Relaxed structures from a DFT study of Ti on S's site in free-standing monolayer 2H-WS2

They can include metastable forms and reference structures, such as a clean host or a free molecule. Learned potentials proposed many of the starting structures, and made any amorphous part.

A slab (S71TiW36, charge -1, net moment 1 μB), relaxed in HSE06:
108
Lattice="18.9535 0 0 -9.4768 16.4142 0 0 0 19" pbc="T T F"
S -0.008 1.819 7.71
S 3.2 1.797 7.792
S 15.741 1.796 7.794
S -1.59 4.602 7.797
S 1.579 4.612 7.789
S -7.868 15.472 7.799
S 7.847 15.467 7.793
S 6.322 1.823 7.886
S 9.47 1.822 7.906
S 12.618 1.823 7.886
S 4.742 4.56 7.874
S 7.897 4.557 7.908
S 11.05 4.557 7.911
S 14.204 4.56 7.884
S -3.173 7.294 7.894
S -0.009 7.326 7.86
S 3.161 7.302 7.882
S 6.316 7.294 7.906
S 9.473 7.291 7.918
S 12.629 7.293 7.914
S -4.748 10.025 7.913
S -1.592 10.035 7.899
S 1.573 10.036 7.894
S 4.733 10.026 7.903
S 7.893 10.024 7.908
S 11.052 10.024 7.913
S 6.306 12.75 7.883
S -6.326 12.754 7.894
S -3.162 12.755 7.9
S -0.01 12.762 7.901
S 3.143 12.756 7.893
S 9.473 12.754 7.881
S -4.718 15.48 7.862
S -1.579 15.495 7.897
S 1.562 15.495 7.895
S 4.701 15.481 7.86
W 18.94 0.018 9.283
W -1.568 2.718 9.282
W 1.555 2.726 9.272
W 3.151 -0.002 9.371
W 4.715 2.728 9.415
W 14.225 2.725 9.419
W 15.805 5.449 9.425
W -0.003 5.467 9.369
W 3.142 5.458 9.412
W -1.585 8.202 9.444
W 1.572 8.204 9.437
W -4.747 13.676 9.445
W 4.729 13.673 9.437
W 7.892 13.688 9.415
W 11.042 13.697 9.425
W -3.167 16.41 9.441
W 3.151 16.408 9.439
W 6.312 16.407 9.369
W 7.886 2.73 9.461
W 11.054 2.729 9.462
W 6.307 5.465 9.455
W 9.472 5.466 9.472
W 12.637 5.463 9.463
W 4.729 8.201 9.458
W 7.89 8.204 9.47
W 11.052 8.203 9.475
W 14.213 8.199 9.468
W -3.166 10.939 9.465
W -0.008 10.938 9.457
W 3.151 10.939 9.457
W 6.311 10.943 9.459
W 9.47 10.946 9.46
W 12.628 10.945 9.468
W -1.588 13.674 9.459
W 1.571 13.674 9.456
W -0.008 16.409 9.459
S 3.044 1.816 10.921
S 15.889 1.808 10.925
S -1.514 4.46 10.933
S 1.52 4.472 10.918
S -7.955 15.607 10.933
S 7.93 15.582 10.923
S 6.278 1.82 10.997
S 9.469 1.818 11.019
S 12.66 1.816 10.998
S 4.704 4.541 10.985
S 11.059 4.549 11.023
S 14.239 4.534 10.993
S 7.881 4.551 11.021
S -3.146 7.261 11.004
S -0.003 7.259 10.972
S 3.137 7.265 10.994
S 6.302 7.285 11.019
S 9.469 7.291 11.03
S 12.638 7.284 11.027
S -4.744 10.028 11.025
S -1.583 10.017 11.014
S 1.572 10.017 11.01
S 4.73 10.027 11.016
S 7.89 10.037 11.021
S 11.047 10.037 11.026
S -6.342 12.794 11.004
S -3.173 12.77 11.015
S -0.007 12.762 11.016
S 3.158 12.767 11.009
S 6.323 12.788 10.995
S 9.466 12.796 10.991
S -4.774 15.517 10.975
S -1.596 15.502 11.012
S 1.58 15.5 11.01
S 4.758 15.512 10.969
Ti 0.012 1.838 11.29

A slab (S71TiW36, charge -1, net moment 1 μB), relaxed in HSE06:
108
Lattice="18.9535 0 0 -9.4768 16.4142 0 0 0 19" pbc="T T F"
S -0.004 1.826 7.71
S 3.212 1.802 7.783
S 15.761 1.814 7.813
S -1.588 4.593 7.813
S 1.577 4.622 7.787
S -7.851 15.467 7.783
S 7.842 15.473 7.787
S 6.327 1.83 7.889
S 9.477 1.828 7.911
S 12.628 1.829 7.893
S 4.747 4.563 7.875
S 7.901 4.561 7.91
S 11.055 4.561 7.915
S 14.208 4.564 7.889
S -3.168 7.299 7.893
S -0.006 7.327 7.863
S 3.165 7.308 7.881
S 6.321 7.297 7.906
S 9.478 7.295 7.918
S 12.633 7.296 7.915
S -4.742 10.029 7.911
S -1.585 10.039 7.898
S 1.578 10.041 7.893
S 4.738 10.031 7.902
S 7.897 10.028 7.906
S 11.057 10.027 7.911
S -6.319 12.756 7.889
S -3.154 12.759 7.898
S -0.003 12.768 7.901
S 3.149 12.763 7.893
S 6.31 12.755 7.881
S 9.478 12.757 7.875
S -4.704 15.483 7.856
S -1.571 15.501 7.898
S 1.569 15.503 7.898
S 4.708 15.492 7.863
W 0.006 0.012 9.261
W -1.547 2.717 9.314
W 1.571 2.725 9.261
W 3.16 -0.001 9.36
W 6.316 0.001 9.44
W 12.634 0 9.444
W 15.793 0.005 9.374
W 4.716 2.731 9.418
W 14.234 2.731 9.428
W -3.146 5.458 9.428
W -0.005 5.47 9.374
W 3.147 5.463 9.409
W -1.58 8.208 9.444
W 1.577 8.209 9.437
W -7.905 13.7 9.418
W -4.74 13.68 9.44
W 4.736 13.68 9.437
W 7.898 13.694 9.409
W 9.475 0 9.463
W 7.891 2.735 9.465
W 11.06 2.735 9.467
W 6.311 5.468 9.457
W 9.476 5.471 9.474
W 12.641 5.468 9.466
W -4.735 8.204 9.467
W 4.733 8.206 9.457
W 7.895 8.208 9.469
W 11.057 8.208 9.474
W -6.32 10.948 9.465
W -3.16 10.944 9.463
W -0.002 10.944 9.457
W 3.156 10.944 9.456
W 6.316 10.948 9.457
W 9.476 10.951 9.457
W -1.581 13.68 9.458
W 1.577 13.679 9.457
S 3.037 1.81 10.925
S 15.895 1.814 10.942
S -1.521 4.477 10.941
S 1.528 4.475 10.911
S -7.946 15.614 10.924
S 7.944 15.589 10.911
S 6.282 1.824 10.999
S 9.475 1.823 11.023
S 12.665 1.821 11.005
S 4.705 4.546 10.985
S 14.243 4.544 10.998
S 7.884 4.557 11.023
S 11.063 4.556 11.027
S -3.142 7.271 11.005
S 0.001 7.265 10.974
S 3.141 7.27 10.993
S 6.306 7.291 11.019
S 9.474 7.297 11.031
S 12.642 7.291 11.027
S -4.739 10.033 11.023
S -1.578 10.024 11.014
S 1.578 10.023 11.009
S 4.736 10.033 11.014
S 7.895 10.043 11.019
S 11.052 10.044 11.023
S -6.336 12.798 10.999
S -3.168 12.774 11.013
S -0.001 12.767 11.016
S 3.165 12.772 11.009
S 6.331 12.795 10.993
S 9.472 12.802 10.985
S -4.769 15.52 10.97
S -1.591 15.506 11.013
S 1.586 15.504 11.014
S 4.765 15.516 10.974
Ti 0.141 1.742 11.29

A slab (S71TiW36, charge -2), relaxed in HSE06:
108
Lattice="18.9535 0 0 -9.4768 16.4142 0 0 0 19" pbc="T T F"
S -0.001 1.808 7.707
S -1.574 4.643 7.733
S 15.736 1.73 7.795
S 3.177 1.815 7.813
S 1.59 4.571 7.806
S 14.208 4.564 7.833
S -3.168 7.309 7.845
S 0.006 7.326 7.836
S 6.262 12.692 7.788
S -6.325 12.765 7.848
S 9.468 12.751 7.803
S -7.868 15.5 7.787
S -4.708 15.491 7.845
S 7.893 15.499 7.79
S 6.323 1.823 7.882
S 9.483 1.813 7.898
S 12.632 1.8 7.876
S 7.897 4.546 7.895
S 11.054 4.544 7.884
S 4.74 4.552 7.879
S 3.162 7.278 7.875
S 6.313 7.277 7.887
S 9.474 7.279 7.882
S 12.629 7.296 7.866
S -4.741 10.033 7.863
S -1.58 10.04 7.864
S 1.577 10.029 7.871
S 4.724 9.998 7.872
S 7.892 10.004 7.862
S 11.055 10.021 7.855
S -3.152 12.764 7.869
S 0.002 12.765 7.883
S 3.142 12.751 7.867
S -1.557 15.498 7.886
S 1.608 15.497 7.899
S 4.777 15.493 7.896
W 17.356 2.75 9.201
W -0.008 0.041 9.33
W 1.519 2.709 9.32
W 0.009 5.47 9.346
W 7.802 13.665 9.263
W 3.166 0.003 9.363
W 4.717 2.725 9.419
W 11.071 2.723 9.446
W 14.224 2.747 9.384
W 3.141 5.445 9.42
W -3.146 5.463 9.372
W 6.312 5.458 9.447
W 9.481 5.461 9.446
W 12.645 5.471 9.42
W -4.739 8.207 9.418
W -1.582 8.206 9.405
W 1.577 8.2 9.421
W 4.73 8.188 9.441
W 7.896 8.194 9.435
W 11.055 8.209 9.428
W -3.162 10.941 9.425
W -0.002 10.936 9.432
W 3.153 10.931 9.43
W 6.308 10.926 9.408
W 9.474 10.947 9.391
W 12.626 10.944 9.413
W 4.759 13.621 9.398
W -4.744 13.674 9.41
W -1.579 13.671 9.438
W 1.584 13.667 9.443
W 11.031 13.702 9.374
W -3.153 16.406 9.428
W 3.195 16.407 9.45
W 7.896 2.724 9.452
W 0.018 16.403 9.452
W 6.449 16.381 9.452
S 3.059 1.807 10.93
S 15.884 1.865 10.913
S -1.521 4.478 10.882
S 1.506 4.477 10.938
S -0.009 7.265 10.946
S 9.39 12.845 10.887
S -7.906 15.555 10.901
S 6.291 1.811 10.99
S 9.487 1.815 11.006
S 12.686 1.825 10.985
S 4.713 4.537 10.987
S 7.897 4.55 11.005
S 11.077 4.556 10.993
S 14.245 4.561 10.953
S -3.15 7.27 10.956
S 3.138 7.265 10.986
S 6.315 7.287 11
S 9.482 7.295 10.994
S 12.641 7.295 10.979
S -4.749 10.032 10.975
S -1.586 10.017 10.98
S 1.576 10.016 10.988
S 4.739 10.026 10.988
S 7.904 10.041 10.965
S 11.041 10.053 10.973
S -6.357 12.788 10.951
S -3.176 12.764 10.983
S -0.002 12.754 10.997
S 3.179 12.755 10.983
S 6.353 12.79 10.956
S -4.759 15.502 10.955
S -1.579 15.495 10.996
S 1.611 15.491 11.004
S 4.821 15.465 10.976
Ti -0.371 1.878 11.239
S 8.151 16.088 11.293

A slab (S71TiW36, charge -2), relaxed in HSE06:
108
Lattice="18.9535 0 0 -9.4768 16.4142 0 0 0 19" pbc="T T F"
S 0.008 1.826 7.707
S 7.816 15.462 7.731
S 3.159 1.817 7.787
S 6.405 1.808 7.788
S 15.773 1.823 7.806
S -1.587 4.575 7.813
S 1.561 4.582 7.787
S 4.752 4.556 7.802
S -0.012 7.323 7.845
S 3.158 7.286 7.847
S 6.305 12.747 7.844
S 9.471 12.753 7.832
S -7.791 15.494 7.796
S 4.702 15.488 7.836
S 9.506 1.823 7.872
S 12.643 1.831 7.876
S 7.918 4.564 7.862
S 11.069 4.56 7.888
S 14.214 4.56 7.879
S -3.167 7.295 7.882
S 6.322 7.295 7.854
S 9.487 7.297 7.883
S 12.641 7.297 7.896
S -4.738 10.036 7.899
S -1.593 10.048 7.886
S 1.572 10.034 7.868
S 4.732 10.023 7.863
S 7.894 10.02 7.866
S 11.065 10.031 7.885
S -6.301 12.769 7.876
S -3.174 12.788 7.899
S -0.006 12.764 7.883
S 3.145 12.757 7.864
S -4.755 15.534 7.895
S -1.564 15.491 7.867
S 1.576 15.497 7.871
W 9.467 16.386 9.199
W 15.786 0.003 9.346
W -1.532 2.692 9.32
W 1.544 2.703 9.329
W 4.792 2.656 9.262
W 6.35 0.042 9.398
W 7.911 2.732 9.409
W 11.07 2.733 9.442
W 14.24 2.729 9.42
W 3.146 5.434 9.373
W -3.145 5.453 9.42
W -0.011 5.471 9.363
W 6.31 5.463 9.39
W 9.483 5.472 9.436
W 12.644 5.468 9.448
W -1.581 8.211 9.428
W 1.581 8.2 9.409
W 4.736 8.194 9.412
W 7.891 8.2 9.428
W 11.057 8.211 9.446
W 0 10.942 9.438
W 3.156 10.936 9.424
W 6.313 10.938 9.417
W 9.466 10.947 9.419
W -6.32 10.957 9.446
W -4.756 13.708 9.449
W -1.577 13.683 9.444
W 1.581 13.676 9.432
W 4.735 13.673 9.405
W 7.893 13.69 9.371
W 11.036 13.674 9.383
W 0.007 16.411 9.43
W 3.16 16.411 9.42
W 3.12 0.129 9.452
W -4.734 8.206 9.452
W -3.164 10.959 9.452
S 15.896 1.796 10.937
S 4.708 4.441 10.887
S -1.52 4.476 10.93
S 1.534 4.521 10.9
S 4.763 15.505 10.946
S -7.982 15.555 10.911
S 7.932 15.589 10.882
S 6.274 1.837 10.956
S 9.475 1.822 10.989
S 12.666 1.815 10.986
S 14.241 4.544 10.988
S 7.878 4.556 10.966
S 11.059 4.556 11.001
S 3.155 7.246 10.95
S -3.14 7.273 10.991
S 0.005 7.272 10.954
S 6.3 7.267 10.973
S 9.469 7.295 10.994
S 12.638 7.295 11.006
S -4.742 10.04 11.007
S -1.579 10.03 10.997
S 1.585 10.013 10.982
S 4.737 10.017 10.975
S 7.888 10.032 10.979
S 11.043 10.046 10.993
S -6.35 12.805 10.985
S -3.171 12.795 11.004
S 0.006 12.766 10.997
S 3.169 12.763 10.979
S 6.33 12.783 10.955
S 9.454 12.788 10.953
S -1.586 15.521 10.983
S 1.588 15.502 10.988
S -4.753 15.587 10.977
Ti 0.134 1.469 11.239
S 2.519 1.745 11.293

A slab (S71TiW36, charge -1, net moment 1 μB), relaxed in HSE06:
108
Lattice="18.9535 0 0 -9.4768 16.4142 0 0 0 19" pbc="T T F"
S 0.002 1.832 7.71
S 3.19 1.821 7.814
S 15.739 1.808 7.781
S -1.579 4.629 7.786
S 1.586 4.598 7.814
S -7.843 15.479 7.787
S 7.849 15.473 7.781
S 6.324 1.836 7.893
S 9.474 1.834 7.91
S 12.624 1.836 7.888
S 4.744 4.57 7.89
S 7.897 4.567 7.915
S 11.05 4.567 7.91
S 14.204 4.569 7.874
S -3.167 7.314 7.88
S 0.005 7.333 7.863
S 3.166 7.305 7.893
S 6.318 7.302 7.915
S 9.474 7.301 7.918
S 12.631 7.303 7.906
S -4.74 10.038 7.901
S -1.58 10.048 7.893
S 1.583 10.046 7.898
S 4.74 10.035 7.91
S 7.894 10.033 7.91
S 11.054 10.034 7.906
S -6.312 12.762 7.88
S -3.151 12.769 7.893
S 0.001 12.774 7.901
S 3.152 12.766 7.897
S 6.317 12.761 7.888
S 9.473 12.764 7.875
S -4.71 15.499 7.864
S -1.571 15.509 7.898
S 1.569 15.508 7.897
S 4.702 15.489 7.855
W -0.009 0.018 9.26
W -1.575 2.73 9.259
W 1.545 2.723 9.315
W 3.158 0.012 9.375
W 6.317 0.007 9.444
W 12.636 0.007 9.439
W 15.791 0.005 9.358
W 4.718 2.738 9.429
W 14.236 2.738 9.417
W -3.148 5.469 9.409
W 0.003 5.476 9.374
W 3.144 5.464 9.428
W -1.578 8.215 9.437
W 1.579 8.214 9.444
W -7.9 13.7 9.409
W -4.738 13.687 9.437
W 4.738 13.686 9.439
W 7.903 13.706 9.417
W 9.476 0.007 9.462
W 7.891 2.741 9.467
W 11.06 2.741 9.464
W 6.311 5.475 9.466
W 9.476 5.477 9.474
W 12.641 5.475 9.456
W -4.735 8.212 9.456
W 4.733 8.21 9.467
W 7.895 8.215 9.474
W 11.057 8.215 9.469
W 3.158 10.95 9.462
W -6.318 10.954 9.456
W -3.158 10.951 9.456
W 0 10.95 9.457
W 6.318 10.954 9.464
W 9.476 10.957 9.456
W -1.579 13.686 9.457
W 1.58 13.686 9.458
S 3.057 1.821 10.942
S 15.914 1.815 10.924
S -1.53 4.481 10.91
S 1.52 4.483 10.942
S -7.947 15.596 10.911
S 7.943 15.621 10.924
S 6.286 1.828 11.005
S 9.477 1.829 11.022
S 12.67 1.83 10.998
S 4.709 4.55 10.999
S 7.889 4.562 11.027
S 11.068 4.563 11.023
S 14.246 4.552 10.984
S -3.143 7.276 10.992
S -0.003 7.271 10.973
S 3.14 7.277 11.005
S 6.309 7.297 11.027
S 9.478 7.303 11.03
S 12.645 7.297 11.018
S -4.737 10.039 11.014
S -1.579 10.029 11.009
S 1.576 10.03 11.014
S 4.737 10.04 11.022
S 7.899 10.05 11.023
S 11.056 10.049 11.018
S -6.333 12.801 10.992
S -3.167 12.779 11.009
S 0 12.774 11.015
S 3.166 12.781 11.012
S 6.334 12.804 10.998
S 9.48 12.808 10.985
S -4.767 15.523 10.974
S -1.588 15.511 11.014
S 1.589 15.513 11.012
S 4.768 15.526 10.968
Ti -0.157 1.742 11.29

A slab (S71TiW36, charge +2), relaxed in rev-vdW-DF2:
108
Lattice="19.0394 0 0 -9.5197 16.4886 0 0 0 19" pbc="T T F"
S 0.013 1.824 7.7
S 3.212 1.809 7.811
S 15.873 1.853 7.827
S -1.601 4.563 7.828
S 1.598 4.647 7.777
S 7.883 15.529 7.777
S -7.897 15.551 7.814
S 6.351 1.847 7.893
S 9.525 1.839 7.908
S 12.696 1.84 7.891
S 4.78 4.582 7.872
S 7.944 4.582 7.905
S 11.112 4.582 7.908
S 14.279 4.581 7.895
S -3.179 7.322 7.892
S 3.185 7.34 7.879
S 6.356 7.33 7.897
S 9.528 7.324 7.909
S 12.694 7.323 7.909
S -0.008 7.35 7.867
S -4.764 10.069 7.909
S -1.598 10.081 7.895
S 1.584 10.086 7.885
S 4.763 10.074 7.893
S 7.937 10.067 7.898
S 11.11 10.066 7.906
S -6.358 12.813 7.896
S -3.182 12.825 7.903
S -0.008 12.829 7.897
S 3.163 12.822 7.884
S 6.343 12.808 7.879
S 9.53 12.807 7.875
S -4.747 15.564 7.878
S -1.592 15.579 7.902
S 1.577 15.58 7.894
S 4.737 15.568 7.866
W 19.005 0.009 9.285
W 1.565 2.773 9.282
W 3.169 0.002 9.413
W 15.895 0.005 9.394
W -1.498 2.695 9.352
W 4.742 2.76 9.445
W 0.009 5.469 9.395
W 3.17 5.48 9.432
W 7.945 13.751 9.432
W 11.087 13.751 9.448
W 6.331 0.013 9.471
W 9.517 0.005 9.479
W 12.695 0.006 9.46
W 11.119 2.75 9.483
W 14.309 2.741 9.455
W 7.932 2.752 9.482
W -3.152 5.474 9.456
W 6.349 5.498 9.473
W 9.526 5.495 9.488
W 12.701 5.492 9.483
W -4.755 8.233 9.484
W -1.591 8.239 9.462
W 1.587 8.246 9.451
W 4.762 8.241 9.469
W 7.938 8.242 9.481
W 11.111 8.24 9.488
W -3.179 10.992 9.48
W -0.005 10.991 9.469
W 3.172 10.993 9.465
W 6.35 10.992 9.469
W 9.52 10.99 9.474
W 12.689 10.991 9.484
W -4.779 13.748 9.472
W -1.593 13.744 9.476
W 1.586 13.745 9.468
W 4.758 13.739 9.451
S 3.08 1.827 11.023
S 6.319 1.846 11.042
S 12.724 1.828 11.044
S 15.976 1.816 10.976
S -1.518 4.492 10.976
S 1.542 4.514 10.969
S 4.744 4.582 11.029
S 14.309 4.563 11.041
S -3.155 7.303 11.045
S 0.004 7.29 11.005
S 3.161 7.307 11.025
S -1.586 10.068 11.047
S 1.585 10.07 11.04
S 4.758 10.077 11.044
S -6.372 12.842 11.044
S 0 12.825 11.046
S 3.178 12.829 11.039
S 6.358 12.846 11.025
S 9.51 12.838 11.031
S -4.788 15.589 11.033
S -1.6 15.581 11.05
S 1.594 15.576 11.046
S 4.794 15.588 11.004
S 7.966 15.644 10.969
S -7.977 15.66 11.026
S 9.524 1.834 11.057
S 7.93 4.582 11.059
S 11.117 4.577 11.064
S 6.343 7.328 11.052
S 9.522 7.327 11.064
S 12.701 7.32 11.064
S -4.759 10.071 11.059
S 7.931 10.079 11.053
S 11.103 10.078 11.06
S -3.187 12.832 11.051
Ti 0.63 1.477 11.3

A slab (S71TiW36, charge +1, net moment 1 μB), relaxed in rev-vdW-DF2:
108
Lattice="19.0394 0 0 -9.5197 16.4886 0 0 0 19" pbc="T T F"
S 0 1.841 7.713
S 3.238 1.798 7.787
S 15.802 1.798 7.787
S -1.591 4.632 7.811
S 1.591 4.633 7.811
S 6.363 1.834 7.892
S 9.52 1.833 7.909
S 12.677 1.834 7.891
S 4.771 4.593 7.886
S 7.938 4.587 7.914
S 11.101 4.587 7.914
S 14.269 4.594 7.887
S -3.187 7.328 7.91
S 0 7.349 7.892
S 3.187 7.328 7.91
S 6.353 7.337 7.922
S 9.52 7.338 7.927
S 12.687 7.337 7.922
S -4.768 10.077 7.927
S -1.591 10.073 7.919
S 1.591 10.073 7.919
S 4.768 10.077 7.927
S 7.937 10.082 7.929
S 11.103 10.082 7.929
S -6.357 12.825 7.913
S -3.173 12.813 7.914
S 0 12.815 7.916
S 3.173 12.813 7.914
S 6.357 12.825 7.912
S 9.52 12.826 7.914
S -7.953 15.573 7.854
S -4.742 15.551 7.881
S -1.58 15.564 7.903
S 1.58 15.564 7.903
S 4.742 15.551 7.881
S 7.953 15.573 7.853
W 1.598 2.729 9.28
W 17.441 2.728 9.281
W 3.162 0.01 9.411
W 15.878 0.01 9.411
W 0 0.109 9.388
W 4.747 2.748 9.441
W 14.293 2.748 9.441
W 0 5.483 9.415
W 6.345 0 9.466
W 12.694 0 9.466
W 7.932 2.749 9.483
W 11.108 2.749 9.483
W 3.17 5.472 9.456
W 6.346 5.496 9.486
W 9.52 5.5 9.496
W 12.694 5.496 9.487
W 15.87 5.472 9.457
W -1.589 8.23 9.485
W 1.589 8.23 9.485
W 4.762 8.241 9.499
W 7.934 8.25 9.505
W 11.105 8.25 9.505
W 14.278 8.241 9.499
W -6.352 11.002 9.502
W -3.176 10.988 9.497
W 0 10.984 9.494
W 3.176 10.988 9.497
W 6.352 11.002 9.502
W 9.52 11.005 9.503
W -4.765 13.741 9.479
W -1.588 13.737 9.487
W 1.588 13.737 9.487
W 4.765 13.741 9.479
W -7.944 13.77 9.475
W 7.944 13.77 9.475
W 0 16.487 9.482
S 3.086 1.827 10.969
S 6.32 1.833 11.038
S 12.719 1.833 11.038
S 15.953 1.827 10.969
S -1.533 4.493 11.02
S 1.534 4.494 11.02
S 4.749 4.56 11.039
S 14.291 4.56 11.039
S 0 7.289 11.037
S -4.786 15.593 11.024
S 4.786 15.593 11.023
S -7.97 15.677 11.001
S 7.97 15.676 11.001
S 9.52 1.83 11.058
S 7.929 4.576 11.065
S 11.111 4.576 11.065
S -3.167 7.295 11.055
S 3.167 7.295 11.054
S 6.345 7.322 11.074
S 9.52 7.328 11.079
S 12.695 7.322 11.074
S -4.763 10.077 11.075
S -1.587 10.061 11.067
S 1.587 10.061 11.067
S 4.763 10.077 11.075
S 7.935 10.087 11.081
S 11.105 10.087 11.081
S -3.179 12.83 11.064
S 0 12.823 11.064
S 3.18 12.83 11.063
S -6.36 12.855 11.062
S 6.36 12.855 11.062
S 9.52 12.86 11.061
S -1.594 15.576 11.054
S 1.595 15.576 11.054
Ti 0.002 2.485 11.287

A slab (S71TiW36), relaxed in rev-vdW-DF2:
108
Lattice="19.0394 0 0 -9.5197 16.4886 0 0 0 19" pbc="T T F"
S 0 1.833 7.734
S 3.22 1.81 7.855
S 15.82 1.81 7.855
S -1.59 4.632 7.856
S 1.59 4.632 7.856
S 4.767 4.584 7.948
S 14.273 4.584 7.948
S 0 7.365 7.932
S 9.52 12.816 7.947
S -7.889 15.544 7.854
S 7.889 15.543 7.853
S -4.728 15.555 7.93
S 4.728 15.554 7.93
S 6.356 1.838 7.957
S 9.52 1.836 7.978
S 12.684 1.838 7.957
S 7.936 4.582 7.98
S 11.104 4.582 7.98
S -3.182 7.334 7.957
S 3.183 7.334 7.957
S 6.35 7.33 7.98
S 9.52 7.328 7.987
S 12.69 7.33 7.98
S -4.763 10.074 7.978
S -1.59 10.085 7.967
S 1.59 10.085 7.967
S 4.763 10.074 7.978
S 7.934 10.073 7.979
S 11.106 10.073 7.979
S -6.346 12.814 7.956
S -3.167 12.817 7.966
S 0 12.824 7.972
S 3.167 12.817 7.966
S 6.346 12.814 7.956
S -1.577 15.571 7.966
S 1.578 15.571 7.966
W 0 0.04 9.346
W -1.551 2.727 9.349
W 1.551 2.727 9.35
W 3.169 0.003 9.449
W 15.87 0.002 9.449
W 6.345 0.002 9.527
W 9.52 0.001 9.548
W 12.695 0.002 9.527
W 4.736 2.743 9.503
W 14.304 2.742 9.503
W -3.156 5.478 9.504
W 0 5.492 9.451
W 3.156 5.478 9.504
W 6.34 5.492 9.547
W 12.7 5.492 9.547
W -1.587 8.242 9.528
W 1.587 8.242 9.528
W -3.174 10.992 9.548
W 0 10.991 9.545
W 3.174 10.992 9.548
W 6.349 10.998 9.55
W 9.52 11.001 9.546
W -4.762 13.741 9.527
W -1.588 13.741 9.545
W 1.588 13.741 9.545
W 4.762 13.741 9.527
W -7.94 13.765 9.502
W 7.94 13.765 9.502
W 7.927 2.748 9.55
W 11.112 2.748 9.55
W 9.52 5.495 9.56
W -4.756 8.239 9.551
W 4.756 8.24 9.551
W 7.932 8.245 9.56
W 11.107 8.245 9.56
W -6.349 10.998 9.55
S 3.058 1.82 11.027
S 15.982 1.82 11.027
S -1.519 4.486 11.028
S 1.519 4.486 11.028
S -7.982 15.68 11.026
S 7.981 15.68 11.026
S 6.31 1.833 11.102
S 9.52 1.832 11.125
S 12.729 1.832 11.103
S 4.728 4.562 11.093
S 7.923 4.576 11.128
S 11.117 4.576 11.128
S 14.312 4.561 11.093
S -3.156 7.297 11.103
S 0 7.293 11.075
S 3.156 7.297 11.103
S 6.338 7.322 11.128
S 9.52 7.328 11.136
S 12.702 7.321 11.128
S -4.76 10.077 11.125
S -1.585 10.066 11.117
S 1.586 10.066 11.117
S 4.76 10.077 11.125
S 7.935 10.088 11.128
S 11.105 10.088 11.128
S -3.182 12.831 11.117
S 0 12.825 11.12
S 3.182 12.831 11.117
S -6.365 12.856 11.102
S 6.365 12.856 11.102
S 9.52 12.862 11.092
S -4.791 15.591 11.074
S -1.596 15.577 11.117
S 1.597 15.577 11.117
S 4.791 15.59 11.074
Ti -0.002 1.827 11.266

A slab (S71TiW36, charge -1, net moment 1 μB), relaxed in rev-vdW-DF2:
108
Lattice="19.0394 0 0 -9.5197 16.4886 0 0 0 19" pbc="T T F"
S 0.006 1.836 7.711
S 3.203 1.824 7.837
S 15.814 1.809 7.802
S -1.584 4.637 7.814
S 1.594 4.61 7.838
S -7.883 15.546 7.813
S 7.886 15.538 7.801
S 6.354 1.837 7.919
S 9.519 1.835 7.935
S 12.683 1.839 7.911
S 4.766 4.584 7.914
S 7.936 4.582 7.941
S 11.104 4.582 7.939
S 14.274 4.584 7.904
S -3.18 7.336 7.916
S 3.181 7.332 7.919
S 6.349 7.329 7.941
S 9.521 7.329 7.949
S 12.691 7.33 7.939
S 0.003 7.358 7.892
S -4.763 10.075 7.937
S -1.59 10.084 7.924
S 1.588 10.082 7.924
S 4.762 10.074 7.935
S 7.934 10.073 7.939
S 11.107 10.074 7.939
S -6.344 12.814 7.916
S -3.168 12.818 7.924
S -0.003 12.823 7.926
S 3.164 12.815 7.917
S 6.348 12.812 7.911
S 9.52 12.817 7.904
S 4.713 15.545 7.863
S -4.732 15.56 7.891
S -1.581 15.571 7.923
S 1.574 15.569 7.917
W -0.01 0.034 9.3
W -1.563 2.723 9.3
W 3.172 0.005 9.417
W 1.54 2.721 9.353
W 0.004 5.491 9.418
W 6.33 16.479 9.393
W 6.346 0 9.488
W 4.739 2.743 9.469
W 7.928 2.746 9.509
W 11.113 2.745 9.506
W 14.306 2.738 9.456
W -3.155 5.48 9.459
W 3.159 5.481 9.469
W 6.34 5.493 9.508
W 9.521 5.495 9.52
W 12.701 5.491 9.504
W -4.754 8.241 9.51
W -1.585 8.244 9.486
W 1.586 8.244 9.488
W 4.756 8.241 9.51
W 7.932 8.246 9.52
W 11.109 8.246 9.52
W -6.347 10.999 9.509
W -3.174 10.992 9.506
W 0 10.992 9.502
W 3.171 10.993 9.503
W 6.347 11 9.506
W 9.519 11.001 9.504
W -4.759 13.743 9.486
W -1.587 13.741 9.501
W 1.586 13.74 9.497
W 4.757 13.742 9.475
W -7.939 13.765 9.458
W 7.937 13.768 9.455
W -0.001 16.486 9.503
W 3.173 16.486 9.475
S 3.067 1.825 10.999
S 16 1.802 10.979
S -1.522 4.478 10.975
S 1.527 4.491 11
S 14.315 4.557 11.047
S 0 7.294 11.037
S 9.517 12.867 11.047
S -4.789 15.589 11.037
S 4.783 15.585 11.025
S -7.991 15.683 10.974
S 7.975 15.704 10.978
S 6.315 1.83 11.064
S 9.522 1.828 11.08
S 12.732 1.826 11.054
S 4.73 4.563 11.057
S 7.925 4.575 11.087
S 11.119 4.573 11.085
S -3.153 7.296 11.06
S 3.156 7.302 11.065
S 6.338 7.324 11.088
S 9.52 7.329 11.095
S 12.704 7.321 11.087
S -4.759 10.077 11.084
S -1.585 10.067 11.074
S 1.585 10.068 11.074
S 4.758 10.08 11.081
S 7.933 10.091 11.085
S 11.105 10.09 11.087
S -3.18 12.831 11.074
S 0.001 12.825 11.075
S 3.181 12.833 11.068
S -6.365 12.859 11.06
S 6.361 12.862 11.054
S -1.595 15.575 11.074
S 1.598 15.575 11.068
Ti -0.145 1.748 11.289
